Relaxed point defects in Ba4Sb4Te11 (Pnnm)

Each is one defect in a periodic cell, named by the atoms that it adds and removes. Nearby atoms may have rearranged, and its site needn't be the most stable one. Unless it was free, the lattice is the bulk crystal's, which may come from another functional.

One interstitial Te atom (Ba16Sb16Te45, charge +2), relaxed in r2SCAN+rVV10:
77
Lattice="-9.6429 0 0 0 0 -9.7706 0 -29.6173 0" pbc="T T T"
Te -3.381 -18.336 -9.765
Te -7.562 -7.021 -9.751
Te -5.711 -0.994 -9.753
Sb -0.088 -27.615 -9.686
Sb -5.635 -16.611 -9.653
Te -6.399 -11.192 -9.668
Sb -6.062 -4.648 -9.649
Te -1.466 -26.097 -7.792
Te -4.775 -14.747 -7.694
Te -7.978 -3.463 -7.746
Te -0.305 -20.013 -7.509
Te -9.46 -9.777 -7.543
Te -1.932 -22.39 -7.433
Ba -1.506 -16.459 -7.358
Ba -0.681 -6.279 -7.396
Ba -6.09 -28.02 -7.315
Ba -8.421 -23.724 -7.327
Ba -4.773 -20.607 -7.272
Ba -8.149 -13.123 -7.324
Ba -5.5 -8.578 -7.302
Ba -3.099 -1.73 -7.308
Te -4.774 -24.364 -7.077
Te -4.409 -5.088 -7.113
Te -6.964 -17.993 -6.962
Te -9.38 -0.124 -6.972
Te -3.214 -11.393 -6.862
Sb -0.619 -27.798 -5.136
Te -1.162 -13.789 -5.113
Te -3.07 -18.485 -4.966
Sb -5.336 -16.775 -4.981
Te -7.739 -7.034 -4.961
Sb -6.209 -4.681 -4.952
Te -5.661 -1.072 -4.973
Te -3.658 -28.653 -4.866
Te -7.918 -26.171 -4.925
Te -6.908 -10.924 -4.881
Te -2.761 -7.777 -4.888
Te -6.911 -21.789 -4.78
Sb -4.663 -12.604 -4.78
Sb -1.336 -10.182 -4.835
Te -1.411 -3.613 -4.843
Sb -3.28 -24.993 -4.739
Sb -8.424 -19.419 -4.676
Sb -8.723 -2.02 -4.697
Te -8.779 -15.655 -4.623
Te -1.891 -22.529 -4.3
Te -9.592 -29.582 -2.917
Te -6.697 -18.057 -2.83
Te -5.139 -24.702 -2.668
Te -3.296 -11.244 -2.723
Te -4.535 -5.072 -2.716
Ba -6.231 -28.143 -2.512
Ba -4.371 -20.756 -2.477
Ba -5.578 -8.509 -2.506
Ba -3.211 -1.753 -2.492
Ba -8.721 -23.649 -2.417
Ba -1.708 -16.353 -2.409
Ba -8.217 -12.995 -2.374
Ba -0.679 -6.232 -2.45
Te -0.432 -19.855 -2.185
Te -9.331 -9.665 -2.18
Te -1.441 -26.319 -2.094
Te -7.898 -3.508 -2.077
Te -4.966 -14.775 -1.995
Te -2.072 -22.674 -0.612
Sb -3.368 -25.219 -0.245
Te -7.403 -25.998 -0.05
Te -6.762 -21.869 -0.101
Sb -8.302 -19.513 -0.054
Sb -9.363 -2.193 -0.083
Te -3.61 -28.766 -0.026
Te -8.731 -15.773 -0.007
Te -1.068 -13.745 -0.002
Sb -4.1 -12.794 -0.029
Sb -1.501 -10.106 -0.048
Te -2.949 -7.717 -0.037
Te -1.974 -3.875 -0.031

One interstitial Te atom (Ba16Sb16Te45, charge +4), loosely relaxed in r2SCAN+rVV10:
77
Lattice="-9.6429 0 0 0 0 -9.7706 0 -29.6173 0" pbc="T T T"
Te -0.993 -13.771 -9.758
Te -3.012 -7.731 -9.756
Te -7.616 -26.123 -9.657
Te -6.543 -21.886 -9.666
Te -8.615 -15.786 -9.668
Te -6.351 -11.253 -9.658
Sb -1.494 -10.107 -9.708
Sb -7.957 -19.447 -9.579
Sb -6.112 -4.775 -9.599
Sb -9.458 -2.107 -9.586
Sb -0.917 -27.85 -9.512
Sb -4.017 -12.821 -9.419
Te -4.892 -26.186 -8.571
Te -1.753 -25.845 -7.766
Te -4.9 -14.883 -7.654
Te -7.917 -3.355 -7.58
Ba -6.752 -28.899 -7.49
Te -0.212 -19.863 -7.518
Te -9.425 -9.767 -7.505
Ba -1.547 -16.388 -7.353
Ba -3.425 -1.989 -7.394
Ba -8.836 -23.372 -7.345
Ba -3.865 -20.731 -7.348
Ba -8.163 -13.113 -7.291
Ba -5.632 -8.699 -7.28
Ba -0.681 -6.356 -7.349
Te -4.523 -5.317 -7.029
Te -6.354 -18.2 -6.859
Te -3.186 -11.316 -6.875
Te -0.387 -0.106 -6.908
Te -5.229 -23.966 -6.834
Te -3.96 -28.679 -5.162
Te -8.031 -26.228 -5.223
Sb -8.238 -19.33 -5.104
Sb -0.805 -27.691 -4.955
Sb -3.354 -24.978 -4.868
Te -6.769 -21.754 -4.931
Te -1.059 -13.873 -4.86
Sb -4.657 -12.628 -4.883
Te -2.789 -7.831 -4.87
Sb -6.303 -4.717 -4.895
Te -1.504 -3.788 -4.857
Sb -8.954 -2.055 -4.861
Te -5.722 -1.245 -4.854
Te -1.801 -22.645 -4.845
Te -2.761 -18.492 -4.818
Te -8.617 -15.724 -4.82
Te -6.928 -10.976 -4.817
Te -7.791 -7.066 -4.846
Sb -1.324 -10.229 -4.666
Sb -5.065 -16.851 -4.625
Te -9.626 -29.559 -2.925
Te -3.245 -11.383 -2.776
Ba -6.308 -27.977 -2.678
Te -5.12 -24.408 -2.708
Te -6.594 -18.234 -2.73
Te -4.652 -5.091 -2.61
Ba -3.107 -1.82 -2.607
Ba -8.646 -23.476 -2.496
Ba -4.209 -20.803 -2.541
Ba -5.549 -8.619 -2.445
Ba -0.763 -6.388 -2.413
Ba -1.452 -16.389 -2.348
Ba -8.071 -13.152 -2.347
Te -1.458 -26.122 -2.055
Te -9.331 -9.786 -2.119
Te -0.125 -20.077 -1.97
Te -4.688 -14.671 -1.997
Te -7.769 -3.085 -1.864
Sb -3.181 -24.492 -0.556
Te -5.884 -1.261 -0.647
Te -1.597 -21.998 -0.454
Sb -5.57 -16.599 -0.153
Te -3.59 -28.935 -0.144
Te -3.293 -18.299 -0.063
Te -1.888 -3.955 -0.058
Te -7.649 -7.064 -0.005

One interstitial Te atom (Ba16Sb16Te45, charge -2), relaxed in r2SCAN+rVV10:
77
Lattice="-9.6429 0 0 0 0 -9.7706 0 -29.6173 0" pbc="T T T"
Sb -7.064 -19.577 -9.751
Te -0.225 -19.613 -9.751
Te -3.364 -18.399 -9.76
Sb -6.163 -4.606 -9.767
Te -2.028 -3.784 -9.767
Te -7.736 -25.888 -9.748
Sb -3.565 -24.997 -9.75
Te -2.07 -22.616 -9.736
Te -6.481 -22.3 -9.72
Te -8.523 -15.613 -9.742
Te -6.365 -11.174 -9.732
Sb -9.397 -2.124 -9.721
Te -3.848 -28.687 -9.6
Te -1.694 -26.212 -7.743
Te -4.742 -14.775 -7.688
Te -8.063 -3.511 -7.656
Te -9.357 -9.642 -7.551
Ba -1.447 -16.543 -7.386
Ba -0.757 -6.246 -7.395
Ba -6.451 -28.007 -7.299
Ba -9.012 -23.396 -7.288
Ba -8.155 -13.064 -7.336
Ba -5.535 -8.614 -7.34
Ba -3.362 -1.728 -7.275
Ba -4.117 -20.981 -7.205
Te -6.483 -18.232 -7.178
Te -5.144 -24.67 -7.083
Te -4.491 -5.108 -7.13
Te -3.129 -11.266 -7.012
Te -0.119 -0.014 -6.9
Te -0.604 -20.03 -6.847
Sb -6.249 -4.631 -4.966
Te -3.919 -28.597 -4.862
Te -8.129 -26.07 -4.935
Te -2.005 -22.876 -4.867
Te -6.825 -21.825 -4.871
Sb -8.138 -19.317 -4.904
Te -3.162 -18.245 -4.903
Sb -5.339 -16.479 -4.868
Te -8.557 -15.706 -4.907
Sb -4.46 -12.629 -4.916
Te -6.784 -10.996 -4.865
Sb -1.326 -10.149 -4.91
Te -2.776 -7.733 -4.896
Te -7.758 -6.998 -4.93
Sb -8.939 -1.939 -4.908
Te -5.845 -1.089 -4.882
Sb -0.805 -27.682 -4.837
Sb -3.532 -25.217 -4.817
Te -1.092 -13.909 -4.809
Te -1.598 -3.571 -4.813
Te -0.519 -20.076 -2.914
Te -9.637 -0.02 -2.85
Te -3.15 -11.257 -2.795
Te -5.207 -24.53 -2.65
Te -6.444 -18.256 -2.658
Te -4.598 -5.031 -2.671
Ba -6.379 -27.9 -2.465
Ba -4.063 -20.984 -2.52
Ba -5.544 -8.587 -2.498
Ba -8.962 -23.372 -2.418
Ba -1.402 -16.58 -2.392
Ba -8.132 -13.076 -2.413
Ba -0.712 -6.22 -2.434
Ba -3.311 -1.649 -2.448
Te -9.254 -9.656 -2.302
Te -4.779 -14.753 -2.221
Te -1.647 -26.108 -2.1
Te -8.015 -3.435 -2.025
Sb -0.355 -27.553 -0.055
Sb -5.581 -16.571 -0.067
Sb -1.36 -10.111 -0.085
Te -2.942 -7.738 -0.06
Te -5.897 -0.956 -0.147
Te -1.034 -13.685 -0.012
Sb -4.053 -12.842 -0.021
Te -7.599 -7 -0.016

One interstitial Te atom (Ba16Sb16Te45, charge +1, atomic moments summing to 0.5 μB), relaxed in r2SCAN+rVV10:
77
Lattice="-9.6429 0 0 0 0 -9.7706 0 -29.6173 0" pbc="T T T"
Sb -0.152 -27.62 -9.665
Sb -5.622 -16.611 -9.7
Te -6.394 -11.203 -9.676
Te -7.554 -7.021 -9.744
Te -5.734 -1.003 -9.696
Sb -6.076 -4.641 -9.646
Te -1.471 -26.072 -7.753
Te -4.753 -14.74 -7.722
Te -7.992 -3.463 -7.741
Te -0.149 -19.963 -7.646
Te -9.422 -9.771 -7.55
Ba -1.446 -16.51 -7.377
Ba -0.675 -6.264 -7.392
Ba -6.125 -28.01 -7.301
Ba -8.442 -23.671 -7.345
Te -1.907 -22.347 -7.254
Ba -4.758 -20.629 -7.296
Ba -8.135 -13.143 -7.328
Ba -5.484 -8.597 -7.294
Ba -3.106 -1.725 -7.294
Te -4.416 -5.09 -7.111
Te -4.882 -24.441 -7.033
Te -6.928 -18 -7.005
Te -3.182 -11.381 -6.876
Te -9.424 -0.121 -6.942
Sb -0.657 -27.769 -5.115
Te -1.162 -13.82 -5.125
Te -3.033 -18.513 -4.999
Sb -5.261 -16.774 -5.028
Te -5.697 -1.09 -4.962
Te -3.689 -28.674 -4.864
Te -7.956 -26.163 -4.919
Te -6.881 -10.959 -4.869
Sb -1.313 -10.185 -4.884
Te -2.751 -7.78 -4.899
Te -7.729 -7.042 -4.946
Sb -6.208 -4.68 -4.945
Te -6.92 -21.76 -4.788
Sb -4.612 -12.619 -4.787
Te -1.439 -3.622 -4.836
Sb -3.361 -25.033 -4.716
Sb -8.453 -19.397 -4.749
Sb -8.767 -2.004 -4.68
Te -8.752 -15.641 -4.593
Te -1.954 -22.588 -4.232
Te -9.641 -29.581 -2.892
Te -6.657 -18.027 -2.863
Te -3.244 -11.247 -2.738
Te -4.538 -5.098 -2.709
Te -5.185 -24.725 -2.619
Ba -6.28 -28.154 -2.504
Ba -4.374 -20.739 -2.467
Ba -5.562 -8.542 -2.487
Ba -3.241 -1.766 -2.485
Ba -8.741 -23.616 -2.41
Ba -1.702 -16.387 -2.425
Ba -8.235 -12.989 -2.37
Ba -0.693 -6.231 -2.449
Te -0.399 -19.91 -2.201
Te -9.309 -9.641 -2.202
Te -7.92 -3.526 -2.075
Te -1.492 -26.291 -2.041
Te -4.938 -14.748 -2.044
Te -2.083 -22.628 -0.484
Sb -3.403 -25.151 -0.16
Sb -8.128 -19.411 -0.217
Te -3.654 -28.756 -0.064
Te -6.735 -21.864 -0.125
Sb -4.091 -12.81 -0.069
Sb -1.46 -10.116 -0.065
Sb -9.362 -2.182 -0.086
Te -7.465 -26.019 -0.043
Te -3.365 -18.33 -0.002
Te -8.707 -15.759 -0.047
Te -1.073 -13.753 -0.011
Te -2.949 -7.741 -0.027
Te -1.968 -3.866 -0.017

One interstitial Te atom (Ba16Sb16Te45, charge +3, atomic moments summing to 0.6 μB), loosely relaxed in r2SCAN+rVV10:
77
Lattice="-9.6429 0 0 0 0 -9.7706 0 -29.6173 0" pbc="T T T"
Te -0.985 -13.771 -9.766
Te -2.991 -7.747 -9.764
Te -7.649 -7.07 -9.766
Te -7.746 -26.114 -9.673
Te -6.568 -21.893 -9.665
Te -8.599 -15.783 -9.685
Te -6.346 -11.244 -9.67
Sb -1.471 -10.124 -9.734
Sb -7.987 -19.45 -9.626
Sb -6.13 -4.762 -9.598
Sb -9.463 -2.126 -9.612
Sb -0.907 -27.832 -9.506
Sb -4.014 -12.833 -9.505
Te -5.076 -26.197 -8.534
Te -1.809 -25.91 -7.713
Te -4.86 -14.851 -7.681
Te -7.946 -3.392 -7.599
Ba -6.761 -28.941 -7.477
Te -0.21 -19.809 -7.509
Te -9.416 -9.767 -7.516
Ba -1.519 -16.405 -7.364
Ba -0.686 -6.351 -7.36
Ba -3.422 -1.977 -7.375
Ba -8.909 -23.339 -7.331
Ba -3.872 -20.777 -7.348
Ba -8.136 -13.12 -7.304
Ba -5.607 -8.702 -7.283
Te -4.527 -5.305 -7.04
Te -6.31 -18.172 -6.878
Te -3.171 -11.331 -6.881
Te -0.39 -0.131 -6.899
Te -5.289 -23.992 -6.786
Te -8.039 -26.242 -5.236
Te -3.965 -28.705 -5.121
Sb -0.808 -27.685 -4.967
Sb -8.226 -19.252 -5.031
Te -6.787 -21.703 -4.922
Te -1.042 -13.885 -4.883
Sb -4.636 -12.635 -4.879
Te -2.775 -7.818 -4.876
Te -7.789 -7.075 -4.854
Sb -6.304 -4.72 -4.899
Te -1.531 -3.777 -4.86
Sb -3.427 -25.006 -4.795
Te -1.861 -22.674 -4.826
Te -2.665 -18.568 -4.844
Te -8.57 -15.706 -4.825
Te -6.905 -10.978 -4.827
Sb -8.971 -2.047 -4.825
Te -5.744 -1.264 -4.844
Sb -4.936 -16.89 -4.717
Sb -1.326 -10.227 -4.717
Te -9.637 -29.561 -2.92
Te -6.48 -18.201 -2.78
Te -3.231 -11.36 -2.784
Ba -6.318 -27.947 -2.656
Te -5.125 -24.4 -2.628
Te -4.654 -5.093 -2.623
Ba -3.128 -1.809 -2.593
Ba -8.669 -23.35 -2.465
Ba -4.142 -20.844 -2.521
Ba -5.546 -8.623 -2.465
Ba -1.428 -16.411 -2.369
Ba -8.071 -13.131 -2.352
Ba -0.742 -6.372 -2.415
Te -1.349 -26.104 -2.068
Te -0.05 -19.888 -2.087
Te -9.32 -9.772 -2.145
Te -4.702 -14.664 -1.996
Te -7.815 -3.159 -1.889
Te -5.905 -1.255 -0.665
Sb -3.082 -24.526 -0.467
Te -1.672 -22.09 -0.305
Te -3.655 -28.937 -0.103
Te -3.276 -18.298 -0.077
Sb -5.559 -16.606 -0.139
Te -1.919 -3.956 -0.048

One interstitial Te atom (Ba16Sb16Te45, charge -1, atomic moments summing to 0.5 μB), relaxed in r2SCAN+rVV10:
77
Lattice="-9.6429 0 0 0 0 -9.7706 0 -29.6173 0" pbc="T T T"
Te -7.726 -25.876 -9.759
Sb -3.552 -25.003 -9.764
Te -8.517 -15.625 -9.753
Sb -4.039 -12.832 -9.759
Sb -6.159 -4.596 -9.763
Te -2.078 -22.605 -9.74
Te -6.525 -22.24 -9.722
Sb -7.075 -19.54 -9.729
Te -6.35 -11.195 -9.735
Sb -9.405 -2.136 -9.727
Te -3.843 -28.694 -9.612
Te -1.699 -26.205 -7.744
Te -4.736 -14.742 -7.713
Te -8.062 -3.511 -7.659
Te -9.368 -9.672 -7.59
Ba -1.44 -16.548 -7.396
Ba -0.748 -6.238 -7.4
Ba -6.443 -28.013 -7.304
Ba -9.007 -23.402 -7.295
Ba -8.152 -13.074 -7.347
Ba -5.53 -8.582 -7.345
Ba -3.357 -1.733 -7.275
Ba -4.118 -20.998 -7.18
Te -5.148 -24.649 -7.09
Te -6.474 -18.171 -7.113
Te -4.49 -5.109 -7.121
Te -3.138 -11.258 -6.968
Te -0.582 -20.024 -6.866
Te -0.106 -0.019 -6.899
Sb -6.263 -4.647 -4.968
Te -3.908 -28.622 -4.867
Sb -0.802 -27.699 -4.852
Te -8.134 -26.075 -4.942
Te -2.016 -22.855 -4.861
Te -6.824 -21.831 -4.887
Sb -8.159 -19.35 -4.904
Te -3.103 -18.281 -4.879
Sb -5.306 -16.584 -4.863
Te -8.585 -15.701 -4.869
Te -1.081 -13.9 -4.868
Sb -4.506 -12.614 -4.908
Te -6.804 -10.972 -4.893
Sb -1.32 -10.149 -4.879
Te -2.761 -7.736 -4.899
Te -7.764 -7.025 -4.933
Sb -8.937 -1.942 -4.901
Te -5.852 -1.086 -4.888
Sb -3.546 -25.198 -4.82
Te -1.587 -3.585 -4.814
Te -0.503 -20.077 -2.896
Te -0.002 -0.019 -2.854
Te -3.168 -11.24 -2.82
Te -6.44 -18.238 -2.669
Te -4.607 -5.038 -2.681
Te -5.223 -24.535 -2.65
Ba -6.379 -27.915 -2.476
Ba -4.083 -21.011 -2.516
Ba -5.54 -8.543 -2.507
Ba -3.307 -1.65 -2.455
Ba -8.967 -23.405 -2.426
Ba -1.419 -16.576 -2.364
Ba -8.128 -13.063 -2.421
Ba -0.705 -6.21 -2.436
Te -9.269 -9.66 -2.255
Te -1.662 -26.123 -2.096
Te -4.747 -14.713 -2.137
Te -8.015 -3.439 -2.024
Sb -5.569 -16.574 -0.058
Sb -1.396 -10.114 -0.081
Te -2.941 -7.742 -0.064
Te -5.897 -0.957 -0.146
Sb -0.345 -27.541 -0.048
Te -0.215 -19.569 -0.005
Te -3.377 -18.408 -0.012
Te -1.014 -13.722 -0.038
Te -7.586 -7.001 -0.019
Te -2.033 -3.797 0

Ba in place of one Sb atom (Ba17Sb15Te44, charge +1), relaxed in r2SCAN+rVV10:
76
Lattice="-9.6429 0 0 0 0 -9.7706 0 -29.6173 0" pbc="T T T"
Te -6.694 -21.862 -9.73
Sb -8.164 -19.484 -9.7
Te -8.617 -15.829 -9.707
Te -0.978 -13.81 -9.687
Te -6.316 -11.268 -9.671
Te -2.958 -7.804 -9.72
Sb -9.398 -2.192 -9.745
Te -3.826 -28.687 -9.635
Sb -5.579 -16.748 -9.636
Sb -1.451 -10.17 -9.632
Te -1.728 -26.182 -7.851
Te -4.723 -14.78 -7.679
Te -0.317 -19.918 -7.553
Te -8.22 -3.626 -7.634
Ba -6.421 -27.922 -7.358
Ba -8.978 -23.413 -7.369
Te -9.346 -9.737 -7.438
Ba -4.085 -21.086 -7.269
Ba -1.459 -16.572 -7.322
Ba -8.017 -13.231 -7.273
Ba -5.529 -8.688 -7.261
Ba -0.875 -6.21 -7.322
Ba -3.347 -1.648 -7.306
Te -5.084 -24.542 -7.15
Te -0.077 -29.548 -7.002
Te -6.378 -18.336 -6.973
Te -4.416 -5.301 -6.982
Te -3.055 -11.472 -6.761
Te -3.838 -28.557 -4.951
Te -8.144 -26.006 -4.999
Te -0.982 -13.92 -5.02
Sb -1.238 -10.238 -4.965
Sb -6.265 -4.717 -4.984
Te -1.591 -3.469 -4.955
Sb -8.896 -1.887 -5.02
Te -5.85 -0.977 -4.96
Sb -0.783 -27.672 -4.91
Sb -3.415 -24.922 -4.873
Te -1.889 -22.555 -4.859
Te -6.899 -21.802 -4.895
Sb -8.325 -19.401 -4.923
Te -2.762 -18.647 -4.853
Sb -5.016 -16.97 -4.916
Te -2.726 -7.899 -4.855
Te -7.776 -7.11 -4.916
Te -6.716 -11.079 -4.767
Te -8.539 -15.745 -4.593
Sb -4.446 -12.758 -4.599
Te -4.361 -5.089 -2.964
Te -9.589 -29.57 -2.946
Te -6.467 -18.199 -2.849
Te -5.201 -24.448 -2.745
Ba -6.332 -27.821 -2.571
Te -3.055 -11.303 -2.628
Ba -3.231 -1.534 -2.565
Ba -4.139 -21.015 -2.459
Ba -5.383 -8.6 -2.53
Ba -0.834 -5.982 -2.545
Ba -8.929 -23.353 -2.416
Ba -1.539 -16.486 -2.366
Ba -8.175 -13.086 -2.303
Te -1.647 -26.062 -2.178
Te -0.212 -19.83 -2.184
Te -8.136 -3.332 -2.212
Te -4.905 -14.835 -1.982
Te -9.136 -9.245 -1.795
Te -5.927 -0.898 -0.292
Te -7.955 -7.281 -0.217
Sb -0.282 -27.442 -0.138
Te -7.652 -25.778 -0.064
Sb -3.514 -24.955 -0.077
Sb -4.041 -12.933 -0.056
Ba -5.797 -4.435 -0.086
Te -2.06 -22.557 -0.024
Te -3.295 -18.381 -0.009
Te -2.117 -3.783 -0.027

Ba in place of one Sb atom (Ba17Sb15Te44, charge -1), relaxed in r2SCAN+rVV10:
76
Lattice="-9.6429 0 0 0 0 -9.7706 0 -29.6173 0" pbc="T T T"
Te -7.708 -25.882 -9.763
Te -6.457 -22.148 -9.755
Ba -8.102 -19.294 -9.757
Te -7.574 -7.019 -9.762
Te -2.018 -3.784 -9.763
Sb -9.379 -2.128 -9.753
Te -1.978 -22.568 -9.731
Sb -4.018 -12.962 -9.713
Te -6.28 -11.244 -9.729
Sb -6.153 -4.596 -9.721
Te -3.819 -28.687 -9.603
Te -1.679 -26.218 -7.756
Te -4.781 -14.854 -7.715
Te -8.046 -3.509 -7.674
Te -9.393 -9.728 -7.585
Ba -8.9 -23.426 -7.352
Ba -1.426 -16.51 -7.366
Ba -8.1 -13.114 -7.377
Ba -0.728 -6.225 -7.39
Ba -6.399 -27.973 -7.306
Ba -4.115 -21.046 -7.276
Ba -5.496 -8.564 -7.322
Ba -3.322 -1.702 -7.263
Te -0.509 -19.963 -7.175
Te -5.097 -24.558 -7.1
Te -4.468 -5.1 -7.106
Te -6.493 -18.188 -6.992
Te -3.127 -11.327 -6.905
Te -0.055 -0.019 -6.896
Te -2.991 -18.403 -4.963
Te -1.026 -13.814 -4.991
Sb -6.24 -4.64 -4.951
Te -3.861 -28.602 -4.865
Sb -0.769 -27.659 -4.884
Te -8.081 -26.073 -4.926
Sb -3.464 -25.156 -4.866
Te -1.953 -22.805 -4.897
Te -6.887 -21.825 -4.886
Sb -8.447 -19.483 -4.865
Sb -5.262 -16.81 -4.879
Sb -4.56 -12.627 -4.869
Te -6.839 -10.963 -4.912
Te -2.754 -7.743 -4.888
Te -7.745 -7.028 -4.936
Sb -8.898 -1.9 -4.855
Te -5.828 -1.045 -4.891
Te -8.589 -15.67 -4.803
Sb -1.335 -10.165 -4.82
Te -1.545 -3.56 -4.805
Te -9.624 -29.607 -2.841
Te -3.229 -11.232 -2.802
Te -5.147 -24.497 -2.691
Te -6.35 -18.322 -2.749
Te -4.58 -5.033 -2.678
Te -0.483 -20.028 -2.562
Ba -6.331 -27.897 -2.465
Ba -4.024 -21.088 -2.494
Ba -1.486 -16.519 -2.49
Ba -5.545 -8.502 -2.511
Ba -8.887 -23.399 -2.38
Ba -8.101 -13.059 -2.42
Ba -0.699 -6.183 -2.429
Ba -3.292 -1.623 -2.449
Te -9.282 -9.682 -2.204
Te -1.653 -26.137 -2.102
Te -4.78 -14.782 -2.057
Te -7.978 -3.458 -2.023
Sb -0.326 -27.55 -0.06
Sb -5.398 -16.805 -0.08
Te -0.996 -13.816 -0.069
Sb -1.429 -10.133 -0.059
Te -5.873 -0.953 -0.126
Sb -3.534 -24.903 -0.012
Te -3.09 -18.431 -0.047
Te -8.513 -15.732 -0.034
Te -2.928 -7.749 -0.048

Ba in place of one Sb atom (Ba17Sb15Te44, charge -3), relaxed in r2SCAN+rVV10:
76
Lattice="-9.6429 0 0 0 0 -9.7706 0 -29.6173 0" pbc="T T T"
Te -7.703 -25.901 -9.753
Sb -3.5 -24.898 -9.765
Sb -6.137 -4.656 -9.765
Te -1.992 -3.769 -9.757
Te -1.923 -22.584 -9.745
Te -6.42 -22.123 -9.74
Sb -5.424 -16.821 -9.75
Te -6.444 -11.178 -9.708
Te -7.666 -7.001 -9.748
Sb -9.355 -2.099 -9.709
Te -3.821 -28.684 -9.553
Te -1.672 -26.226 -7.773
Te -4.703 -14.794 -7.74
Te -9.495 -9.759 -7.586
Te -8.08 -3.527 -7.625
Ba -1.38 -16.434 -7.453
Ba -8.078 -13.163 -7.431
Ba -0.819 -6.263 -7.397
Ba -6.415 -27.992 -7.294
Ba -8.865 -23.397 -7.349
Ba -3.997 -20.992 -7.276
Ba -5.557 -8.599 -7.35
Ba -3.353 -1.747 -7.266
Te -5.09 -24.563 -7.12
Te -0.458 -19.965 -7.148
Te -4.514 -5.159 -7.132
Te -6.348 -18.301 -7.035
Te -3.185 -11.316 -6.887
Te -0.093 0.001 -6.904
Te -0.996 -13.812 -4.992
Sb -6.263 -4.619 -4.966
Te -3.867 -28.62 -4.866
Te -8.075 -26.089 -4.921
Sb -3.478 -25.182 -4.87
Te -1.933 -22.853 -4.885
Te -6.805 -21.848 -4.903
Sb -8.367 -19.496 -4.872
Te -2.886 -18.299 -4.932
Sb -5.241 -16.821 -4.905
Sb -4.613 -12.64 -4.864
Te -6.893 -10.976 -4.907
Sb -1.381 -10.154 -4.851
Te -2.825 -7.736 -4.866
Te -7.781 -7.001 -4.925
Sb -8.915 -1.975 -4.948
Te -5.833 -1.085 -4.867
Sb -0.765 -27.689 -4.818
Te -8.571 -15.694 -4.804
Te -1.601 -3.583 -4.81
Te -9.587 -0.028 -2.854
Te -6.271 -18.353 -2.752
Te -3.296 -11.21 -2.79
Te -5.126 -24.478 -2.685
Te -4.627 -5.06 -2.651
Te -0.431 -20.079 -2.645
Ba -6.315 -27.892 -2.459
Ba -3.952 -21.036 -2.486
Ba -5.623 -8.544 -2.454
Ba -8.819 -23.387 -2.396
Ba -1.447 -16.379 -2.389
Ba -8.087 -13.101 -2.357
Ba -0.765 -6.215 -2.396
Ba -3.276 -1.644 -2.435
Te -9.351 -9.685 -2.21
Te -1.621 -26.108 -2.115
Te -4.79 -14.82 -2.037
Te -8.017 -3.442 -2.016
Te -5.873 -0.956 -0.152
Sb -0.33 -27.569 -0.086
Te -2.935 -18.45 -0.066
Sb -1.501 -10.277 -0.106
Ba -8.159 -19.254 -0.024
Te -8.386 -15.849 -0.027
Te -0.982 -13.387 -0.045
Sb -4.047 -12.867 -0.041
Te -3.064 -7.659 -0.041

Ba in place of one Sb atom (Ba17Sb15Te44, charge -2, atomic moments summing to 0.6 μB), relaxed in r2SCAN+rVV10:
76
Lattice="-9.6429 0 0 0 0 -9.7706 0 -29.6173 0" pbc="T T T"
Te -7.709 -25.872 -9.752
Te -7.623 -7.013 -9.76
Sb -6.178 -4.612 -9.758
Te -2.031 -3.788 -9.755
Sb -3.53 -24.887 -9.749
Te -1.943 -22.579 -9.739
Te -6.422 -22.14 -9.746
Te -6.381 -11.197 -9.721
Sb -9.394 -2.126 -9.718
Te -3.832 -28.683 -9.562
Te -1.683 -26.238 -7.772
Te -4.722 -14.798 -7.74
Te -8.079 -3.534 -7.651
Te -9.443 -9.75 -7.58
Ba -1.38 -16.47 -7.428
Ba -8.098 -13.141 -7.412
Ba -0.777 -6.253 -7.387
Ba -6.425 -27.975 -7.295
Ba -8.886 -23.401 -7.346
Ba -4.032 -20.999 -7.277
Ba -5.545 -8.603 -7.329
Ba -3.356 -1.728 -7.259
Te -0.464 -19.961 -7.175
Te -5.085 -24.557 -7.103
Te -4.498 -5.126 -7.117
Te -6.4 -18.26 -7.019
Te -3.153 -11.335 -6.896
Te -0.102 0.001 -6.893
Te -2.914 -18.341 -4.953
Te -1.004 -13.818 -4.993
Sb -6.265 -4.64 -4.97
Te -3.875 -28.603 -4.867
Te -8.085 -26.075 -4.914
Sb -3.461 -25.16 -4.855
Te -1.931 -22.822 -4.891
Te -6.834 -21.833 -4.899
Sb -8.391 -19.483 -4.87
Sb -5.233 -16.812 -4.914
Sb -4.58 -12.642 -4.858
Te -6.866 -10.987 -4.899
Sb -1.359 -10.164 -4.855
Te -2.797 -7.743 -4.879
Te -7.772 -7.022 -4.93
Sb -8.921 -1.923 -4.925
Te -5.841 -1.059 -4.868
Sb -0.776 -27.663 -4.797
Te -8.559 -15.672 -4.805
Te -1.577 -3.571 -4.799
Te -6.296 -18.33 -2.766
Te -3.254 -11.226 -2.791
Te -9.598 -0.027 -2.841
Te -5.133 -24.473 -2.685
Te -4.618 -5.038 -2.671
Te -0.437 -20.052 -2.601
Ba -6.316 -27.872 -2.45
Ba -3.968 -21.038 -2.493
Ba -5.593 -8.544 -2.485
Ba -8.845 -23.385 -2.394
Ba -1.443 -16.448 -2.431
Ba -8.123 -13.085 -2.371
Ba -0.736 -6.209 -2.415
Ba -3.299 -1.633 -2.436
Te -9.313 -9.69 -2.216
Te -1.634 -26.114 -2.12
Te -4.793 -14.816 -2.057
Te -8.024 -3.459 -2.011
Sb -0.324 -27.549 -0.085
Te -2.999 -18.444 -0.066
Sb -1.459 -10.184 -0.089
Te -5.892 -0.947 -0.134
Ba -8.102 -19.261 -0.014
Sb -5.403 -16.802 -0.005
Te -8.403 -15.788 -0.036
Te -1.043 -13.681 -0.044
Sb -4.014 -12.91 -0.041
Te -2.981 -7.751 -0.047
